Relaxed surfaces of NiPdSi2 (Pmc21)

Miller indices refer to the conventional cell with roughly a = 3.4 Å, b = 5.9 Å, c = 5.4 Å. A slab's termination, or an adsorbate's site, needn't be the most stable one. Unless it was free, the lattice is the bulk crystal's, which may come from another functional.

A (110) slab (8 Ni, 8 Pd and 16 Si atoms), relaxed in r2SCAN:
32
Lattice="5.3755 0 0 0 6.7819 0 0 0 25.0809" pbc="T T F"
Si 4.406 2.938 7.377
Si 3.586 6.611 7.385
Pd 2.673 4.425 8.1
Ni 5.324 1.056 8.255
Pd 5.308 5.15 8.37
Ni 2.75 1.702 8.464
Si 0.946 3.001 8.966
Si 1.698 6.579 9.087
Si 4.346 1.568 10.177
Si 3.621 5.174 10.193
Pd 2.621 3.031 10.934
Ni 0.003 6.452 10.947
Ni 2.663 0.227 11.209
Pd 5.318 3.686 11.248
Si 0.918 1.529 11.963
Si 1.666 5.138 12.093
Si 4.354 6.755 12.988
Si 3.605 3.583 13.117
Pd 2.631 1.426 13.833
Ni 5.351 4.884 13.871
Pd 5.308 2.08 14.147
Ni 2.691 5.442 14.134
Si 1.658 3.543 14.904
Si 0.933 6.719 14.888
Si 4.385 5.315 15.994
Si 3.633 2.11 16.115
Ni 0.062 3.41 16.617
Pd 2.62 6.743 16.711
Ni 2.636 4.056 16.826
Pd 5.36 0.686 16.981
Si 1.718 2.173 17.704
Si 0.899 5.282 17.696

A (111) slab (10 Ni, 10 Pd and 20 Si atoms), relaxed in r2SCAN with the first 12 atoms held:
40
Lattice="6.3423 0 0 1.7863 6.5424 0 0 0 26.8256" pbc="T T F"
Si 2.325 4.725 11.259
Ni 6.341 5.008 11.984
Pd 5.413 2.387 12.275
Si 3.047 2.852 13.06
Pd 1.349 1.065 13.219
Si 5.325 0.16 13.341
Si 4.603 5.712 13.322
Ni 2.277 4.967 13.549
Si 6.881 3.481 13.826
Ni 4.555 3.764 14.551
Pd 3.627 1.143 14.842
Si 1.261 1.609 15.628
Pd 2.346 4.608 7.482
Si 6.441 5.226 7.904
Si 2.487 2.305 8.071
Pd 4.772 3.405 8.223
Si 6.429 1.638 8.251
Ni 4.099 0.766 8.527
Si 4.058 5.873 8.601
Ni 1.76 6.233 9.454
Pd 7.149 3.628 9.75
Si 4.823 4.089 10.496
Pd 3.113 2.314 10.658
Si 4.584 0.414 10.766
Si 0.774 1.396 10.763
Ni 4.062 6.202 10.975
Pd 7.686 6.389 15.793
Si 2.843 4.52 15.925
Si 5.353 5.458 15.919
Ni 6.856 3.742 16.124
Si 5.108 2.249 16.346
Ni 2.794 2.559 17.063
Pd 3.674 6.455 17.332
Si 5.93 0.494 18.307
Pd 5.965 5.354 18.335
Ni 5.285 2.714 18.482
Si 3.617 4.274 18.537
Si 1.244 3.69 18.565
Si 3.552 1.188 18.882
Ni 1.337 1.614 19.167

A (120) slab (10 Ni, 10 Pd and 20 Si atoms), relaxed in r2SCAN with the first 15 atoms held:
40
Lattice="5.3755 0 0 0 8.9433 0 0 0 24.9793" pbc="T T F"
Ni 5.374 8.731 10.514
Ni 2.686 0.212 11
Si 1.69 7.088 11.192
Pd 2.645 2.949 11.572
Si 3.595 5.229 11.623
Si 0.908 1.181 12.107
Pd 5.333 3.461 12.157
Si 4.377 8.265 12.538
Ni 5.374 6.197 12.73
Ni 2.686 6.622 13.216
Si 1.69 4.554 13.408
Pd 2.645 0.415 13.788
Si 3.595 2.695 13.838
Si 0.908 7.59 14.323
Pd 5.333 0.927 14.373
Si 3.606 1.02 7.351
Pd 2.564 7.761 7.388
Si 0.755 6.104 7.659
Pd 5.284 8.399 7.841
Si 4.517 4.365 8.138
Ni 5.313 2.198 8.379
Ni 2.794 2.67 8.73
Si 1.658 0.673 8.87
Pd 2.643 5.405 9.271
Si 3.621 7.665 9.461
Si 0.979 3.654 9.796
Pd 5.34 5.936 10.043
Si 4.355 1.847 10.36
Ni 5.351 3.777 14.791
Si 4.334 5.823 14.858
Ni 2.708 4.125 15.499
Si 1.501 2.21 15.621
Si 3.662 0.171 16.146
Pd 2.597 6.892 16.084
Pd 5.354 7.454 16.527
Si 0.833 5.099 16.572
Si 4.551 3.396 16.968
Ni 0.008 1.272 17.064
Ni 2.815 1.898 17.307
Si 1.688 8.854 17.562

A (011) slab (6 Ni, 6 Pd and 12 Si atoms), relaxed in r2SCAN with the first 8 atoms held:
24
Lattice="3.3659 0 0 0 7.9725 0 0 0 24.7291" pbc="T T F"
Pd 1.683 4.245 11.11
Ni 0 0.237 11.185
Si 1.683 6.639 11.269
Si 1.683 1.799 12.048
Si 0 3.749 12.849
Si 0 7.26 13.283
Ni 0 1.573 13.605
Pd 1.683 5.483 13.619
Pd 1.683 0.581 7.221
Si 1.683 3.024 7.299
Ni 0 4.611 7.378
Si 1.683 6.182 7.961
Si 0 0.107 8.808
Si 0 3.629 9.332
Pd 1.683 1.869 9.679
Ni 0 5.948 9.669
Pd 1.683 7.875 15.04
Ni 0 3.819 15.117
Si 1.683 2.28 15.326
Si 1.683 5.521 16.023
Si 0 7.398 16.99
Si 0 2.926 17.326
Ni 0 5.157 17.36
Pd 1.683 1.211 17.525
